Relaxed structures: Fm-3m TiN(100) on R-3m NaInSe2(01-12)

10 cells of TiN(100) on 3 of NaInSe2(01-12), with [001] along [20-2-1]; the film is strained by +0.8% and −3.9% in the plane and +0.7% along its normal. The learned potential PET-MAD placed the film on the substrate, for up to three pairs of terminations. DFT then relaxed up to 6 Å on each side of the interface, with the rest of the substrate held and the rest of the film rigid, and the same atoms of each slab alone.

The interface (21 In, 60 N, 21 Na, 42 Se and 60 Ti atoms), relaxed in r2SCAN+rVV10:
204
Lattice="3.9795 7.27 0 -7.959 7.27 0 0 0 50.4" pbc="T T F"
Se -3.954 5.424 7.107
Se 0.026 5.424 7.107
Se -3.954 12.694 7.107
Na 0.008 0.602 8.715
In -1.968 4.713 8.67
In 2.011 4.713 8.67
Na -3.971 7.872 8.715
Na 0.008 7.872 8.715
In -1.968 11.983 8.67
Se -0.005 3.268 10.15
Se -3.985 10.538 10.15
Se -0.005 10.538 10.15
Se -5.964 6.663 10.514
Se -1.984 6.663 10.514
Se 1.995 6.663 10.514
Na -1.988 1.908 11.953
In -3.978 5.431 11.98
In 0.002 5.431 11.98
Na -5.968 9.178 11.953
Na -1.988 9.178 11.953
In -3.978 12.701 11.98
Se -1.99 4.356 13.549
Se 1.99 4.356 13.549
Se -1.99 11.626 13.549
Se 0 0.382 13.662
Se -3.979 7.652 13.662
Se 0 7.652 13.662
Na 0 2.913 15.24
In -5.969 6.548 15.24
In -1.99 6.548 15.24
In 1.99 6.548 15.24
Na -3.979 10.183 15.24
Na 0 10.183 15.24
Se -3.979 5.445 16.819
Se 0 5.445 16.819
Se -3.979 12.715 16.819
Se -5.969 8.741 16.931
Se -1.99 8.741 16.931
Se 1.99 8.741 16.931
In 0 0.368 18.51
Na -1.99 4.003 18.51
Na 1.99 4.003 18.51
In -3.979 7.638 18.51
In 0 7.638 18.51
Na -1.99 11.273 18.51
Se -5.969 6.534 20.088
Se -1.99 6.534 20.088
Se 1.99 6.534 20.088
Se 0 2.56 20.201
Se -3.979 9.831 20.201
Se 0 9.831 20.201
Na -3.979 5.092 21.78
Na 0 5.092 21.78
In -5.969 8.727 21.78
In -1.99 8.727 21.78
In 1.99 8.727 21.78
Na -3.979 12.362 21.78
Se 0 0.353 23.358
Se -3.979 7.623 23.358
Se 0 7.623 23.358
Se -1.99 3.65 23.471
Se 1.99 3.65 23.471
Se -1.99 10.92 23.471
In -3.995 9.854 24.984
In -0.062 2.537 25.088
Na -5.943 6.117 25.078
Na -2.015 6.084 25.072
Na 1.967 6.196 25.1
In 0.048 9.806 25.086
Se -2.066 8.633 26.536
Se -5.925 8.639 26.579
Se 1.974 8.731 26.605
Se -0.009 4.743 26.813
Se -3.976 12.063 26.817
Se -4.068 4.752 27.026
Na 0.005 7.243 28.064
In -5.988 10.78 28.14
Na -0.057 0.199 28.214
In -1.939 10.616 28.291
Na -3.94 7.419 28.431
In -2.137 4.187 29.321
Se 0.255 2.583 29.948
Se -0.157 9.33 29.901
Se -3.99 10.176 29.906
Ti 0.876 3.102 32.499
N 1.889 4.932 32.477
N -4.469 6.4 32.48
N -1.673 7.128 32.495
N 1.124 7.827 32.541
Ti -0.663 8.961 32.485
Ti -4.272 11.095 32.535
N -3.274 12.932 32.489
N -0.102 1.258 32.606
Ti -1.881 2.381 32.642
N -3.66 3.517 32.588
N -0.896 4.217 32.562
Ti -2.669 5.302 32.614
Ti 0.108 6.031 32.645
Ti -3.463 8.224 32.616
N -5.281 9.276 32.574
N -2.453 10.032 32.581
Ti 2.897 6.739 32.679
Ti -6.264 7.481 32.669
Ti -1.478 11.847 32.654
N 0.9 3.115 34.631
N -2.673 5.308 34.64
N 0.11 6.026 34.642
N -3.473 8.21 34.636
N -0.683 8.938 34.632
N -4.266 11.112 34.625
N -1.479 11.85 34.649
Ti -0.084 1.318 34.7
N -1.881 2.391 34.651
Ti -3.676 3.471 34.69
Ti -0.878 4.207 34.681
Ti 1.893 4.898 34.678
Ti -4.452 6.399 34.678
N 2.891 6.745 34.657
Ti -1.673 7.143 34.678
N -6.258 7.472 34.656
Ti 1.088 7.851 34.688
Ti -5.264 9.324 34.679
Ti -2.469 10.013 34.677
Ti -3.287 12.906 34.686
Ti -2.675 5.303 36.75
Ti 0.108 6.029 36.748
Ti -3.471 8.204 36.749
N -0.09 1.3 36.825
Ti -1.882 2.39 36.759
Ti 0.903 3.12 36.765
N -3.671 3.483 36.822
N -0.887 4.209 36.818
N 1.898 4.934 36.813
N -4.467 6.391 36.813
Ti 2.894 6.747 36.753
N -1.68 7.119 36.812
Ti -6.259 7.477 36.754
N 1.104 7.844 36.818
Ti -0.686 8.934 36.766
N -5.263 9.298 36.817
N -2.478 10.026 36.818
Ti -4.268 11.117 36.752
Ti -1.483 11.849 36.752
N -3.273 12.932 36.815
Ti -0.09 1.301 38.937
N -1.88 2.391 38.905
N 0.906 3.118 38.905
Ti -3.672 3.482 38.937
Ti -0.886 4.209 38.937
Ti 1.9 4.936 38.937
N -2.676 5.299 38.905
N 0.11 6.026 38.905
Ti -4.468 6.39 38.937
N 2.896 6.753 38.905
Ti -1.682 7.117 38.937
N -6.257 7.48 38.905
Ti 1.104 7.844 38.937
N -3.472 8.207 38.905
N -0.686 8.934 38.905
Ti -5.264 9.298 38.937
Ti -2.478 10.025 38.937
N -4.268 11.115 38.905
N -1.482 11.842 38.905
Ti -3.274 12.933 38.937
N -0.091 1.299 41.046
Ti -1.883 2.39 41.025
Ti 0.902 3.117 41.025
N -3.672 3.48 41.046
N -0.887 4.207 41.046
N 1.899 4.934 41.046
Ti -2.679 5.298 41.025
Ti 0.107 6.025 41.025
N -4.468 6.388 41.046
Ti 2.892 6.752 41.025
N -1.682 7.115 41.046
Ti -6.261 7.479 41.025
N 1.103 7.842 41.046
Ti -3.475 8.206 41.025
Ti -0.689 8.933 41.025
N -5.264 9.296 41.046
N -2.478 10.023 41.046
Ti -4.271 11.114 41.025
Ti -1.485 11.841 41.025
N -3.274 12.931 41.046
Ti -0.09 1.299 43.041
Ti -3.671 3.48 43.041
Ti -0.886 4.207 43.041
Ti 1.9 4.934 43.041
Ti -4.467 6.388 43.041
Ti -1.682 7.115 43.041
Ti 1.104 7.842 43.041
Ti -5.263 9.296 43.041
Ti -2.478 10.023 43.041
Ti -3.274 12.931 43.041
N -1.88 2.391 43.24
N 0.905 3.118 43.24
N -2.676 5.299 43.24
N 0.109 6.026 43.24
N 2.895 6.753 43.24
N -6.258 7.48 43.24
N -3.472 8.207 43.24
N -0.687 8.934 43.24
N -4.268 11.115 43.24
N -1.482 11.842 43.24

The strained slab of Fm-3m TiN(100) alone (60 N and 60 Ti atoms), relaxed in r2SCAN+rVV10:
120
Lattice="3.9795 7.27 0 -7.959 7.27 0 0 0 24" pbc="T T F"
N -0.107 1.321 6.628
N -3.688 3.502 6.628
N -0.903 4.229 6.628
N 1.883 4.956 6.628
N -4.484 6.41 6.628
N -1.699 7.137 6.628
N 1.087 7.864 6.628
N -5.28 9.318 6.628
N -2.494 10.045 6.628
N -3.29 12.953 6.629
Ti -1.898 2.411 6.807
Ti 0.888 3.138 6.807
Ti -2.693 5.319 6.807
Ti 0.092 6.046 6.807
Ti 2.878 6.773 6.807
Ti -6.275 7.5 6.807
Ti -3.489 8.227 6.807
Ti -0.704 8.954 6.807
Ti -4.285 11.135 6.807
Ti -1.5 11.862 6.807
Ti -0.107 1.321 8.838
N -1.898 2.411 8.797
N 0.888 3.138 8.797
Ti -3.688 3.502 8.838
Ti -0.903 4.229 8.838
Ti 1.883 4.956 8.838
N -2.693 5.319 8.797
N 0.092 6.046 8.797
Ti -4.484 6.41 8.838
N 2.878 6.773 8.796
Ti -1.698 7.137 8.838
N -6.275 7.5 8.797
Ti 1.087 7.864 8.838
N -3.489 8.227 8.797
N -0.704 8.954 8.797
Ti -5.28 9.318 8.838
Ti -2.494 10.045 8.838
N -4.285 11.135 8.797
N -1.5 11.862 8.796
Ti -3.29 12.953 8.838
Ti -1.897 2.412 10.893
Ti 0.889 3.139 10.893
Ti -2.693 5.319 10.893
Ti 0.093 6.046 10.893
Ti 2.878 6.773 10.893
Ti -6.275 7.5 10.893
Ti -3.489 8.227 10.893
Ti -0.703 8.954 10.893
Ti -4.285 11.135 10.893
Ti -1.499 11.862 10.893
N -0.107 1.321 10.964
N -3.688 3.502 10.964
N -0.902 4.229 10.964
N 1.883 4.956 10.964
N -4.484 6.41 10.964
N -1.698 7.137 10.964
N 1.087 7.864 10.964
N -5.28 9.318 10.964
N -2.494 10.045 10.964
N -3.29 12.953 10.964
N -1.897 2.411 13.049
N 0.889 3.138 13.049
N -2.693 5.319 13.049
N 0.093 6.046 13.049
N 2.879 6.773 13.049
N -6.274 7.5 13.049
N -3.488 8.227 13.049
N -0.703 8.954 13.049
N -4.284 11.135 13.049
N -1.499 11.862 13.049
Ti -0.107 1.322 13.081
Ti -3.689 3.503 13.081
Ti -0.903 4.23 13.081
Ti 1.883 4.957 13.081
Ti -4.484 6.411 13.081
Ti -1.699 7.138 13.081
Ti 1.087 7.865 13.081
Ti -5.28 9.319 13.081
Ti -2.495 10.046 13.081
Ti -3.291 12.954 13.081
N -0.107 1.32 15.189
Ti -1.9 2.41 15.168
Ti 0.886 3.137 15.168
N -3.689 3.501 15.189
N -0.903 4.228 15.189
N 1.882 4.955 15.189
Ti -2.696 5.318 15.168
Ti 0.09 6.045 15.168
N -4.485 6.409 15.189
Ti 2.875 6.772 15.168
N -1.699 7.136 15.189
Ti -6.277 7.499 15.168
N 1.086 7.863 15.189
Ti -3.492 8.226 15.168
Ti -0.706 8.953 15.168
N -5.281 9.317 15.189
N -2.495 10.044 15.189
Ti -4.288 11.134 15.168
Ti -1.502 11.861 15.168
N -3.291 12.952 15.189
Ti -0.107 1.319 17.185
Ti -3.688 3.5 17.185
Ti -0.903 4.227 17.185
Ti 1.883 4.954 17.185
Ti -4.484 6.408 17.185
Ti -1.699 7.135 17.185
Ti 1.087 7.862 17.185
Ti -5.28 9.316 17.185
Ti -2.494 10.043 17.185
Ti -3.29 12.951 17.185
N -1.897 2.411 17.384
N 0.888 3.138 17.384
N -2.693 5.319 17.384
N 0.093 6.046 17.384
N 2.878 6.773 17.384
N -6.275 7.5 17.384
N -3.489 8.227 17.384
N -0.703 8.954 17.384
N -4.285 11.135 17.384
N -1.499 11.862 17.384
